Relaxed structures from a DFT study of C2H6 adsorbed on hydroxylated monoclinic ZrO2(-111), with 4.5 bridging OH per nm²

They can include metastable forms and reference structures, such as a clean host or a free molecule. Learned potentials proposed many of the starting structures, and made any amorphous part.

A slab (C2H18O78Zr36), relaxed in r2SCAN+rVV10 with the first 45 atoms held:
134
Lattice="11.9703 0 0 -4.9808 11.1149 0 0 0 31" pbc="T T F"
H 0.136 2.003 5.001
H 6.455 5.707 5.001
H 0.808 9.414 5
H 7.439 2.711 5.131
H 1.79 6.416 5.131
H -3.862 10.115 5.135
O -0.314 2.757 5.399
O 6.005 6.461 5.4
O 0.357 10.167 5.4
O 7.946 3.331 5.665
O 2.297 7.037 5.664
O -3.355 10.739 5.665
O 10.665 0.424 6.316
O 5.014 4.129 6.315
O -0.636 7.834 6.316
O 4.149 0.677 6.63
O 8.146 0.699 6.563
Zr 9.684 2.355 6.648
O -1.501 4.382 6.631
O 2.496 4.404 6.561
Zr 4.033 6.059 6.648
O -3.155 8.109 6.562
O 4.819 8.087 6.63
Zr -1.617 9.764 6.647
Zr 3.741 2.632 7.046
Zr -1.91 6.337 7.046
Zr 4.411 10.042 7.046
Zr 6.226 0.108 7.101
Zr 0.575 3.813 7.1
Zr 6.894 7.518 7.101
O 1.75 2.014 7.175
O 8.07 5.719 7.178
O 2.42 9.424 7.178
Zr 0.501 0.4 7.405
Zr 6.821 4.106 7.405
Zr 1.17 7.811 7.405
O 5.89 2.14 7.743
O 0.24 5.845 7.743
O 6.559 9.55 7.743
O -0.659 2.231 8.026
O 5.661 5.936 8.027
O 0.011 9.641 8.027
O 8.57 3.07 8.241
O 2.919 6.775 8.241
O -2.731 10.48 8.24
O 3.797 3.011 8.989
O -1.853 6.72 8.987
O 4.466 10.423 8.991
O 6.688 0.197 9.321
O 1.036 3.899 9.316
O 7.353 7.608 9.317
O 0.242 0.315 9.546
O 6.561 4.019 9.546
O 0.911 7.725 9.546
Zr 5.563 2.03 9.845
Zr -0.088 5.735 9.843
Zr 6.229 9.443 9.848
O 4.247 0.463 10.011
O -1.405 4.169 10.007
O 4.915 7.874 10.014
Zr -0.283 2.34 10.169
Zr 6.036 6.045 10.168
Zr 0.388 9.751 10.172
Zr 8.62 3.558 10.26
Zr 2.968 7.26 10.262
Zr -2.681 10.966 10.261
O 9.742 1.727 10.42
O 4.091 5.429 10.417
O -1.558 9.136 10.421
Zr 8.429 0.158 10.593
Zr 2.774 3.863 10.585
Zr -2.877 7.57 10.583
O 1.778 1.873 10.884
O 8.095 5.583 10.879
O 2.446 9.285 10.887
O 7.304 1.995 11.116
O 1.65 5.696 11.11
O -3.998 9.406 11.111
O 4.542 2.881 11.442
O -1.113 6.583 11.439
O 5.211 10.293 11.451
O -0.218 2.845 12.191
O 6.092 6.535 12.194
O 0.442 10.246 12.199
O 8.993 3.674 12.391
O 3.343 7.358 12.393
O -2.304 11.072 12.396
O 8.092 0.045 12.7
O 2.446 3.752 12.691
O -3.205 7.46 12.686
Zr 1.528 1.78 13.023
Zr 7.846 5.489 13.021
Zr 2.197 9.187 13.025
O 0.937 7.585 13.249
O 0.269 0.179 13.26
Zr 7.767 2.088 13.323
O 6.591 3.883 13.263
Zr 2.115 5.788 13.326
Zr -3.535 9.495 13.325
Zr 4.602 3.258 13.38
Zr -1.05 6.968 13.376
Zr 5.271 10.672 13.396
O 9.842 1.532 13.752
Zr -1.35 3.552 13.775
O 4.189 5.217 13.799
Zr 4.969 7.24 13.783
O -1.463 8.926 13.796
Zr -0.679 10.951 13.79
O 5.844 1.492 13.869
O 0.192 5.198 13.867
O 6.517 8.892 13.856
O 3.323 1.762 14.119
O -2.328 5.474 14.117
O 3.995 9.159 14.107
O 0.384 2.563 14.765
O 6.713 6.269 14.765
O 1.058 9.962 14.765
O 8.671 3.136 15.03
O 2.993 6.841 15.031
O -2.657 10.546 15.034
H 0.893 3.191 15.289
H 7.224 6.903 15.278
H 1.572 10.563 15.316
H 1.867 0.181 15.43
H 8.221 3.888 15.433
H 2.538 7.594 15.425
H 8.449 0.316 15.904
H 10.909 0.765 16.021
H 5.671 10.11 15.991
C 5.495 11.032 16.558
C 8.994 0.13 16.834
H 3.566 10.374 17.318
H 8.83 1.003 17.465
H 6.061 10.916 17.485

A slab (C2H18O78Zr36), relaxed in r2SCAN+rVV10 with the first 45 atoms held:
134
Lattice="11.9703 0 0 -4.9808 11.1149 0 0 0 31" pbc="T T F"
H 0.136 2.003 5.001
H 6.455 5.707 5.001
H 0.808 9.414 5
H 7.439 2.711 5.131
H 1.79 6.416 5.131
H -3.862 10.115 5.135
O -0.314 2.757 5.399
O 6.005 6.461 5.4
O 0.357 10.167 5.4
O 7.946 3.331 5.665
O 2.297 7.037 5.664
O -3.355 10.739 5.665
O 10.665 0.424 6.316
O 5.014 4.129 6.315
O -0.636 7.834 6.316
O 4.149 0.677 6.63
O 8.146 0.699 6.563
Zr 9.684 2.355 6.648
O -1.501 4.382 6.631
O 2.496 4.404 6.561
Zr 4.033 6.059 6.648
O -3.155 8.109 6.562
O 4.819 8.087 6.63
Zr -1.617 9.764 6.647
Zr 3.741 2.632 7.046
Zr -1.91 6.337 7.046
Zr 4.411 10.042 7.046
Zr 6.226 0.108 7.101
Zr 0.575 3.813 7.1
Zr 6.894 7.518 7.101
O 1.75 2.014 7.175
O 8.07 5.719 7.178
O 2.42 9.424 7.178
Zr 0.501 0.4 7.405
Zr 6.821 4.106 7.405
Zr 1.17 7.811 7.405
O 5.89 2.14 7.743
O 0.24 5.845 7.743
O 6.559 9.55 7.743
O -0.659 2.231 8.026
O 5.661 5.936 8.027
O 0.011 9.641 8.027
O 8.57 3.07 8.241
O 2.919 6.775 8.241
O -2.731 10.48 8.24
O 3.798 3.013 8.988
O -1.853 6.719 8.987
O 4.467 10.424 8.991
O 6.688 0.196 9.32
O 1.035 3.9 9.316
O 7.353 7.607 9.318
O 0.241 0.316 9.546
O 6.561 4.019 9.546
O 0.911 7.725 9.546
Zr 5.563 2.03 9.844
Zr -0.088 5.735 9.843
Zr 6.227 9.443 9.85
O 4.247 0.464 10.008
O -1.405 4.169 10.008
O 4.915 7.874 10.013
Zr -0.283 2.34 10.169
Zr 6.037 6.045 10.169
Zr 0.387 9.751 10.17
Zr 8.62 3.558 10.261
Zr 2.968 7.261 10.262
Zr -2.681 10.967 10.26
O 9.743 1.727 10.421
O 4.092 5.43 10.419
O -1.558 9.136 10.419
Zr 8.43 0.157 10.593
Zr 2.774 3.864 10.584
Zr -2.877 7.57 10.582
O 1.777 1.875 10.882
O 8.096 5.582 10.881
O 2.446 9.285 10.887
O 7.304 1.994 11.114
O 1.65 5.698 11.111
O -3.997 9.405 11.11
O 4.538 2.878 11.44
O -1.111 6.585 11.44
O 5.209 10.291 11.453
O -0.221 2.845 12.193
O 6.094 6.539 12.195
O 0.443 10.247 12.196
O 8.996 3.669 12.393
O 3.343 7.36 12.394
O -2.301 11.073 12.393
O 8.094 0.048 12.7
O 2.447 3.754 12.689
O -3.205 7.46 12.687
Zr 1.53 1.78 13.019
Zr 7.847 5.487 13.021
Zr 2.195 9.188 13.023
O 0.269 0.18 13.236
O 6.587 3.885 13.248
Zr 7.764 2.089 13.323
Zr 2.116 5.789 13.327
O 0.938 7.587 13.257
Zr -3.538 9.495 13.321
Zr 4.601 3.26 13.378
Zr -1.05 6.968 13.377
Zr 5.27 10.674 13.403
O 9.837 1.531 13.782
Zr -1.349 3.548 13.779
O 4.19 5.219 13.797
Zr 4.97 7.243 13.784
O -1.463 8.926 13.796
Zr -0.682 10.95 13.787
O 5.843 1.495 13.871
O 0.193 5.197 13.868
O 6.516 8.897 13.858
O 3.323 1.763 14.117
O -2.326 5.471 14.116
O 3.99 9.161 14.11
O 0.388 2.557 14.763
O 6.713 6.267 14.763
O 1.062 9.974 14.765
O 8.64 3.146 15.03
O 2.997 6.839 15.032
O -2.656 10.55 15.028
H 0.898 3.177 15.295
H 7.223 6.898 15.283
H 1.57 10.611 15.279
H 1.877 0.187 15.433
H 8.185 3.896 15.428
H 2.541 7.591 15.427
H 11.435 0.293 15.649
H 5.03 10.39 16.067
C 5.86 10.986 16.467
H 9.696 1.678 16.782
H 6.507 10.286 17
C 10.327 0.995 17.354
H 11.155 1.573 17.767
H 9.743 0.607 18.19

A slab (C2H18O78Zr36), relaxed in r2SCAN+rVV10 with the first 45 atoms held:
134
Lattice="11.9703 0 0 -4.9808 11.1149 0 0 0 31" pbc="T T F"
H 0.136 2.003 5.001
H 6.455 5.707 5.001
H 0.808 9.414 5
H 7.439 2.711 5.131
H 1.79 6.416 5.131
H -3.862 10.115 5.135
O -0.314 2.757 5.399
O 6.005 6.461 5.4
O 0.357 10.167 5.4
O 7.946 3.331 5.665
O 2.297 7.037 5.664
O -3.355 10.739 5.665
O 10.665 0.424 6.316
O 5.014 4.129 6.315
O -0.636 7.834 6.316
O 4.149 0.677 6.63
O 8.146 0.699 6.563
Zr 9.684 2.355 6.648
O -1.501 4.382 6.631
O 2.496 4.404 6.561
Zr 4.033 6.059 6.648
O -3.155 8.109 6.562
O 4.819 8.087 6.63
Zr -1.617 9.764 6.647
Zr 3.741 2.632 7.046
Zr -1.91 6.337 7.046
Zr 4.411 10.042 7.046
Zr 6.226 0.108 7.101
Zr 0.575 3.813 7.1
Zr 6.894 7.518 7.101
O 1.75 2.014 7.175
O 8.07 5.719 7.178
O 2.42 9.424 7.178
Zr 0.501 0.4 7.405
Zr 6.821 4.106 7.405
Zr 1.17 7.811 7.405
O 5.89 2.14 7.743
O 0.24 5.845 7.743
O 6.559 9.55 7.743
O -0.659 2.231 8.026
O 5.661 5.936 8.027
O 0.011 9.641 8.027
O 8.57 3.07 8.241
O 2.919 6.775 8.241
O -2.731 10.48 8.24
O 3.797 3.011 8.989
O -1.853 6.72 8.987
O 4.466 10.423 8.991
O 6.688 0.197 9.321
O 1.036 3.899 9.316
O 7.353 7.608 9.317
O 0.241 0.315 9.546
O 6.561 4.019 9.546
O 0.911 7.725 9.546
Zr 5.563 2.03 9.845
Zr -0.088 5.735 9.843
Zr 6.228 9.443 9.848
O 4.247 0.463 10.011
O -1.405 4.169 10.007
O 4.915 7.874 10.014
Zr -0.283 2.34 10.169
Zr 6.036 6.045 10.168
Zr 0.387 9.751 10.172
Zr 8.62 3.558 10.26
Zr 2.968 7.26 10.262
Zr -2.681 10.966 10.261
O 9.742 1.727 10.419
O 4.091 5.429 10.417
O -1.558 9.136 10.421
Zr 8.429 0.158 10.593
Zr 2.774 3.863 10.585
Zr -2.877 7.57 10.583
O 1.778 1.873 10.884
O 8.094 5.583 10.879
O 2.446 9.285 10.887
O 7.304 1.995 11.116
O 1.65 5.696 11.11
O -3.998 9.406 11.111
O 4.542 2.881 11.442
O -1.113 6.583 11.439
O 5.211 10.293 11.451
O -0.217 2.845 12.19
O 6.092 6.535 12.194
O 0.442 10.246 12.199
O 8.992 3.674 12.391
O 3.343 7.357 12.393
O -2.304 11.072 12.396
O 8.092 0.045 12.7
O 2.446 3.752 12.691
O -3.205 7.46 12.686
Zr 1.527 1.78 13.023
Zr 7.846 5.489 13.021
Zr 2.196 9.187 13.025
O 0.937 7.585 13.249
O 0.269 0.179 13.26
Zr 7.767 2.088 13.323
O 6.591 3.883 13.264
Zr 2.114 5.788 13.326
Zr -3.535 9.495 13.325
Zr 4.602 3.258 13.38
Zr -1.051 6.968 13.376
Zr 5.271 10.672 13.396
O 9.842 1.532 13.751
Zr -1.35 3.552 13.775
O 4.189 5.217 13.8
Zr 4.969 7.24 13.783
O -1.464 8.926 13.796
Zr -0.679 10.951 13.79
O 5.844 1.492 13.869
O 0.192 5.198 13.867
O 6.517 8.892 13.857
O 3.323 1.762 14.119
O -2.328 5.474 14.117
O 3.995 9.159 14.107
O 0.383 2.562 14.766
O 6.713 6.269 14.765
O 1.058 9.962 14.765
O 8.671 3.136 15.03
O 2.993 6.841 15.031
O -2.657 10.546 15.033
H 0.892 3.191 15.289
H 7.224 6.904 15.278
H 1.571 10.562 15.317
H 1.867 0.182 15.43
H 8.222 3.888 15.432
H 2.537 7.594 15.425
H 8.438 0.304 15.883
H 10.898 0.765 16.022
H 5.662 10.109 16.001
C 5.48 11.035 16.561
C 8.976 0.133 16.82
H 3.546 10.383 17.312
H 8.804 1.015 17.438
H 6.037 10.926 17.494

A slab (C2H18O78Zr36), relaxed in r2SCAN+rVV10 with the first 45 atoms held:
134
Lattice="11.9703 0 0 -4.9808 11.1149 0 0 0 31" pbc="T T F"
H 0.136 2.003 5.001
H 6.455 5.707 5.001
H 0.808 9.414 5
H 7.439 2.711 5.131
H 1.79 6.416 5.131
H -3.862 10.115 5.135
O -0.314 2.757 5.399
O 6.005 6.461 5.4
O 0.357 10.167 5.4
O 7.946 3.331 5.665
O 2.297 7.037 5.664
O -3.355 10.739 5.665
O 10.665 0.424 6.316
O 5.014 4.129 6.315
O -0.636 7.834 6.316
O 4.149 0.677 6.63
O 8.146 0.699 6.563
Zr 9.684 2.355 6.648
O -1.501 4.382 6.631
O 2.496 4.404 6.561
Zr 4.033 6.059 6.648
O -3.155 8.109 6.562
O 4.819 8.087 6.63
Zr -1.617 9.764 6.647
Zr 3.741 2.632 7.046
Zr -1.91 6.337 7.046
Zr 4.411 10.042 7.046
Zr 6.226 0.108 7.101
Zr 0.575 3.813 7.1
Zr 6.894 7.518 7.101
O 1.75 2.014 7.175
O 8.07 5.719 7.178
O 2.42 9.424 7.178
Zr 0.501 0.4 7.405
Zr 6.821 4.106 7.405
Zr 1.17 7.811 7.405
O 5.89 2.14 7.743
O 0.24 5.845 7.743
O 6.559 9.55 7.743
O -0.659 2.231 8.026
O 5.661 5.936 8.027
O 0.011 9.641 8.027
O 8.57 3.07 8.241
O 2.919 6.775 8.241
O -2.731 10.48 8.24
O 3.796 3.013 8.991
O -1.852 6.717 8.988
O 4.467 10.424 8.988
O 6.684 0.198 9.318
O 1.038 3.901 9.32
O 7.355 7.605 9.316
O 0.242 0.315 9.546
O 6.561 4.02 9.546
O 0.911 7.724 9.546
Zr 5.558 2.034 9.849
Zr -0.087 5.734 9.844
Zr 6.231 9.44 9.844
O 4.245 0.464 10.013
O -1.403 4.169 10.009
O 4.915 7.874 10.008
Zr -0.282 2.341 10.17
Zr 6.037 6.045 10.17
Zr 0.386 9.751 10.168
Zr 8.62 3.557 10.261
Zr 2.969 7.263 10.26
Zr -2.682 10.965 10.262
O 9.743 1.726 10.419
O 4.092 5.432 10.42
O -1.559 9.134 10.418
Zr 8.424 0.16 10.583
Zr 2.779 3.862 10.594
Zr -2.876 7.568 10.584
O 1.777 1.874 10.886
O 8.099 5.58 10.882
O 2.444 9.288 10.881
O 7.303 1.996 11.111
O 1.654 5.699 11.115
O -4 9.402 11.111
O -1.109 6.585 11.441
O 5.207 10.289 11.441
O 4.54 2.881 11.452
O -0.228 2.835 12.196
O 6.102 6.551 12.191
O 0.442 10.243 12.196
O 8.999 3.662 12.394
O 3.343 7.378 12.392
O -2.309 11.062 12.393
O 8.095 0.05 12.687
O 2.441 3.75 12.701
O -3.203 7.458 12.689
Zr 1.525 1.777 13.021
Zr 7.849 5.486 13.019
Zr 2.195 9.193 13.022
O 6.589 3.885 13.245
O 0.267 0.176 13.257
Zr 7.764 2.086 13.322
Zr 2.117 5.793 13.323
O 0.94 7.588 13.261
Zr -3.536 9.492 13.327
Zr 4.601 3.263 13.402
Zr -1.048 6.963 13.379
Zr 5.268 10.672 13.378
O 9.837 1.516 13.798
Zr -1.351 3.54 13.787
O 4.19 5.237 13.754
Zr 4.97 7.253 13.778
O -1.461 8.922 13.798
Zr -0.682 10.945 13.785
O 5.847 1.489 13.864
O 0.194 5.197 13.87
O 6.511 8.902 13.868
O 3.321 1.747 14.106
O -2.326 5.468 14.118
O 3.991 9.177 14.119
O 0.393 2.563 14.765
O 6.709 6.263 14.762
O 1.061 9.973 14.766
O 8.644 3.14 15.03
O 3.013 6.835 15.033
O -2.656 10.543 15.032
H 0.901 3.204 15.274
H 7.218 6.885 15.293
H 1.571 10.602 15.287
H 1.868 0.18 15.426
H 8.194 3.892 15.43
H 2.561 7.585 15.436
H 5.649 4.122 15.727
H 4.223 3.056 15.997
C 5.054 3.589 16.475
H 6.361 1.869 16.628
H 4.604 4.366 17.096
C 5.906 2.618 17.279
H 6.716 3.135 17.796
H 5.312 2.097 18.032
